Relaxed structures from a DFT study of the reaction GeH3* → GeH* + H2(g) (elimination from an adsorbed fragment; the group's H leaves with one of its own H atoms) at the two atoms of one dimer (Si-GeH3 and Si-H) on otherwise H-covered Si(001)-2×1

They can include metastable forms and reference structures, such as a clean host or a free molecule. Learned potentials proposed many of the starting structures, and made any amorphous part.

A slab (GeH50Si112), relaxed in r2SCAN+rVV10 with the first 64 atoms held:
163
Lattice="15.3748 0 0 0 15.3748 0 0 0 25" pbc="T T F"
H 1.922 0.789 6
H 5.766 0.789 6
H 9.609 0.789 6
H 13.453 0.789 6
H 1.922 3.055 6
H 5.766 3.055 6
H 9.609 3.055 6
H 13.453 3.055 6
H 1.922 4.633 6
H 5.766 4.633 6
H 9.609 4.633 6
H 13.453 4.633 6
H 1.922 6.899 6
H 5.766 6.899 6
H 9.609 6.899 6
H 13.453 6.899 6
H 1.922 8.476 6
H 5.766 8.476 6
H 9.609 8.476 6
H 13.453 8.476 6
H 1.922 10.742 6
H 5.766 10.742 6
H 9.609 10.742 6
H 13.453 10.742 6
H 1.922 12.32 6
H 5.766 12.32 6
H 9.609 12.32 6
H 13.453 12.32 6
H 1.922 14.586 6
H 5.766 14.586 6
H 9.609 14.586 6
H 13.453 14.586 6
Si 1.922 1.922 6.968
Si 5.766 1.922 6.968
Si 9.609 1.922 6.968
Si 13.453 1.922 6.968
Si 1.922 5.766 6.968
Si 5.766 5.766 6.968
Si 9.609 5.766 6.968
Si 13.453 5.766 6.968
Si 1.922 9.609 6.968
Si 5.766 9.609 6.968
Si 9.609 9.609 6.968
Si 13.453 9.609 6.968
Si 1.922 13.453 6.968
Si 5.766 13.453 6.968
Si 9.609 13.453 6.968
Si 13.453 13.453 6.968
Si 0 1.922 8.327
Si 3.844 1.922 8.327
Si 7.687 1.922 8.327
Si 11.531 1.922 8.327
Si 0 5.766 8.327
Si 3.844 5.766 8.327
Si 7.687 5.766 8.327
Si 11.531 5.766 8.327
Si 0 9.609 8.327
Si 3.844 9.609 8.327
Si 7.687 9.609 8.327
Si 11.531 9.609 8.327
Si 0 13.453 8.327
Si 3.844 13.453 8.327
Si 7.687 13.453 8.327
Si 11.531 13.453 8.327
Si 3.876 0 9.684
Si 7.655 0 9.684
Si 11.564 0 9.684
Si 15.342 0 9.684
Si 3.877 3.844 9.684
Si 7.654 3.844 9.684
Si 11.564 3.843 9.683
Si 15.342 3.844 9.684
Si 3.876 7.687 9.684
Si 7.654 7.687 9.684
Si 11.564 7.687 9.684
Si 15.342 7.688 9.684
Si 3.877 11.531 9.684
Si 7.654 11.531 9.684
Si 11.565 11.532 9.683
Si 15.342 11.531 9.684
Si 1.922 0 10.958
Si 9.61 0 10.958
Si 1.922 3.844 10.958
Si 9.61 3.842 10.956
Si 1.922 7.687 10.959
Si 9.609 7.687 10.958
Si 1.922 11.531 10.959
Si 9.61 11.532 10.956
Si 5.765 0 11.125
Si 13.453 0 11.126
Si 5.766 3.844 11.127
Si 13.453 3.843 11.125
Si 5.765 7.687 11.126
Si 13.452 7.687 11.126
Si 5.766 11.53 11.127
Si 13.453 11.532 11.124
Si 1.922 1.922 12.274
Si 9.609 1.922 12.274
Si 1.922 5.765 12.275
Si 9.61 5.764 12.271
Si 1.922 9.609 12.275
Si 9.61 9.611 12.271
Si 1.922 13.453 12.274
Si 9.61 13.453 12.274
Si 5.765 1.922 12.527
Si 13.452 1.922 12.528
Si 5.765 5.767 12.529
Si 13.452 5.764 12.526
Si 5.764 9.608 12.53
Si 13.452 9.611 12.525
Si 5.765 13.452 12.527
Si 13.452 13.453 12.528
Si 0.109 1.922 13.767
Si 3.734 1.922 13.768
Si 7.796 1.922 13.766
Si 11.421 1.922 13.768
Si 0.107 5.763 13.766
Si 3.733 5.766 13.771
Si 7.799 5.767 13.764
Si 11.421 5.763 13.766
Si 0.107 9.61 13.765
Si 3.734 9.608 13.772
Si 7.799 9.608 13.764
Si 11.421 9.612 13.766
Si 0.109 13.452 13.767
Si 3.734 13.452 13.768
Si 7.796 13.453 13.766
Si 11.421 13.452 13.768
Si 0.717 0 14.986
Si 3.126 0 14.987
Si 8.404 0 14.986
Si 10.812 0 14.987
Si 0.716 3.844 14.988
Si 3.125 3.843 14.989
Si 8.402 3.844 14.987
Si 10.811 3.843 14.988
Si 0.709 7.687 14.983
Si 3.116 7.687 14.988
Si 8.406 7.688 14.99
Si 10.813 7.687 14.98
Si 0.717 11.53 14.987
Si 3.125 11.531 14.988
Si 8.402 11.531 14.986
Si 10.811 11.53 14.988
H 0.181 -0.001 16.38
H 3.661 0 16.381
H 7.868 0 16.38
H 11.348 0 16.381
H 0.18 3.843 16.381
H 3.66 3.843 16.383
H 7.865 3.838 16.379
H 11.347 3.845 16.382
H 0.173 7.686 16.377
H 3.633 7.687 16.388
H 11.344 7.688 16.377
H 0.18 11.529 16.381
H 3.66 11.532 16.383
H 7.864 11.535 16.379
H 11.348 11.528 16.382
H 6.037 7.717 17.189
Ge 7.564 7.691 17.208
H 8.016 6.44 17.957
H 8.059 8.917 17.97

A slab (GeH48Si112), relaxed in r2SCAN+rVV10 with the first 64 atoms held:
161
Lattice="15.3748 0 0 0 15.3748 0 0 0 25" pbc="T T F"
H 1.922 0.789 6
H 5.766 0.789 6
H 9.609 0.789 6
H 13.453 0.789 6
H 1.922 3.055 6
H 5.766 3.055 6
H 9.609 3.055 6
H 13.453 3.055 6
H 1.922 4.633 6
H 5.766 4.633 6
H 9.609 4.633 6
H 13.453 4.633 6
H 1.922 6.899 6
H 5.766 6.899 6
H 9.609 6.899 6
H 13.453 6.899 6
H 1.922 8.476 6
H 5.766 8.476 6
H 9.609 8.476 6
H 13.453 8.476 6
H 1.922 10.742 6
H 5.766 10.742 6
H 9.609 10.742 6
H 13.453 10.742 6
H 1.922 12.32 6
H 5.766 12.32 6
H 9.609 12.32 6
H 13.453 12.32 6
H 1.922 14.586 6
H 5.766 14.586 6
H 9.609 14.586 6
H 13.453 14.586 6
Si 1.922 1.922 6.968
Si 5.766 1.922 6.968
Si 9.609 1.922 6.968
Si 13.453 1.922 6.968
Si 1.922 5.766 6.968
Si 5.766 5.766 6.968
Si 9.609 5.766 6.968
Si 13.453 5.766 6.968
Si 1.922 9.609 6.968
Si 5.766 9.609 6.968
Si 9.609 9.609 6.968
Si 13.453 9.609 6.968
Si 1.922 13.453 6.968
Si 5.766 13.453 6.968
Si 9.609 13.453 6.968
Si 13.453 13.453 6.968
Si 0 1.922 8.327
Si 3.844 1.922 8.327
Si 7.687 1.922 8.327
Si 11.531 1.922 8.327
Si 0 5.766 8.327
Si 3.844 5.766 8.327
Si 7.687 5.766 8.327
Si 11.531 5.766 8.327
Si 0 9.609 8.327
Si 3.844 9.609 8.327
Si 7.687 9.609 8.327
Si 11.531 9.609 8.327
Si 0 13.453 8.327
Si 3.844 13.453 8.327
Si 7.687 13.453 8.327
Si 11.531 13.453 8.327
Si 3.878 -0.001 9.683
Si 7.655 0 9.683
Si 11.569 -0.001 9.68
Si 15.347 -0.001 9.682
Si 3.867 3.842 9.681
Si 7.648 3.846 9.688
Si 15.338 3.843 9.682
Si 11.547 3.851 9.695
Si 3.876 7.686 9.686
Si 7.651 7.686 9.687
Si 11.562 7.682 9.687
Si 15.344 7.687 9.684
Si 3.882 11.53 9.685
Si 7.657 11.531 9.684
Si 11.576 11.536 9.673
Si 15.35 11.531 9.683
Si 9.614 0.005 10.948
Si 9.624 11.55 10.938
Si 1.916 3.842 10.959
Si 9.588 3.872 10.988
Si 1.922 7.685 10.962
Si 9.604 7.698 10.965
Si 1.929 11.526 10.96
Si 1.925 15.372 10.958
Si 5.753 3.835 11.12
Si 13.447 3.84 11.121
Si 5.765 7.68 11.132
Si 13.454 7.686 11.124
Si 5.769 11.52 11.131
Si 13.46 11.534 11.118
Si 5.766 15.368 11.125
Si 13.459 15.372 11.12
Si 9.638 9.636 12.246
Si 1.924 1.919 12.274
Si 9.616 1.923 12.265
Si 1.915 5.762 12.278
Si 9.595 5.805 12.329
Si 1.932 9.606 12.28
Si 1.927 13.45 12.274
Si 9.616 13.461 12.268
Si 5.762 1.916 12.525
Si 13.461 1.916 12.519
Si 5.743 5.749 12.524
Si 13.451 5.76 12.52
Si 5.767 9.597 12.539
Si 13.461 9.614 12.516
Si 5.768 13.446 12.528
Si 13.46 13.452 12.522
Si 7.802 1.896 13.748
Si 7.832 9.623 13.717
Si 0.111 1.918 13.765
Si 3.734 1.919 13.771
Si 11.432 1.912 13.754
Si 7.735 5.737 13.827
Si 0.098 5.759 13.764
Si 3.721 5.764 13.78
Si 11.434 5.766 13.782
Si 0.108 9.61 13.759
Si 3.736 9.596 13.789
Si 11.437 9.616 13.756
Si 0.113 13.45 13.766
Si 3.737 13.448 13.77
Si 7.803 13.447 13.761
Si 11.429 13.453 13.76
Si 0.711 3.84 14.986
Si 3.12 3.838 14.993
Si 8.432 3.791 14.986
Si 10.835 3.828 14.979
Si 0.693 7.685 14.976
Si 3.098 7.68 15.004
Si 10.855 7.696 14.997
Si 8.458 7.793 15.03
Si 0.717 11.527 14.985
Si 3.126 11.527 14.992
Si 8.419 11.526 14.972
Si 10.825 11.533 14.98
Si 0.719 15.371 14.986
Si 3.127 15.37 14.988
Si 8.413 15.364 14.982
Si 10.82 15.372 14.982
H 5.868 7.661 15.347
Ge 6.764 6.645 16.199
H 11.358 0.002 16.374
H 7.94 3.721 16.39
H 0.17 3.837 16.378
H 3.652 3.838 16.388
H 11.364 3.822 16.375
H 0.144 7.688 16.365
H 3.561 7.673 16.421
H 11.418 7.715 16.379
H 0.178 11.527 16.378
H 3.656 11.536 16.388
H 7.873 11.505 16.362
H 11.362 11.534 16.374
H 0.182 15.371 16.379
H 3.661 15.372 16.382
H 7.874 15.373 16.375
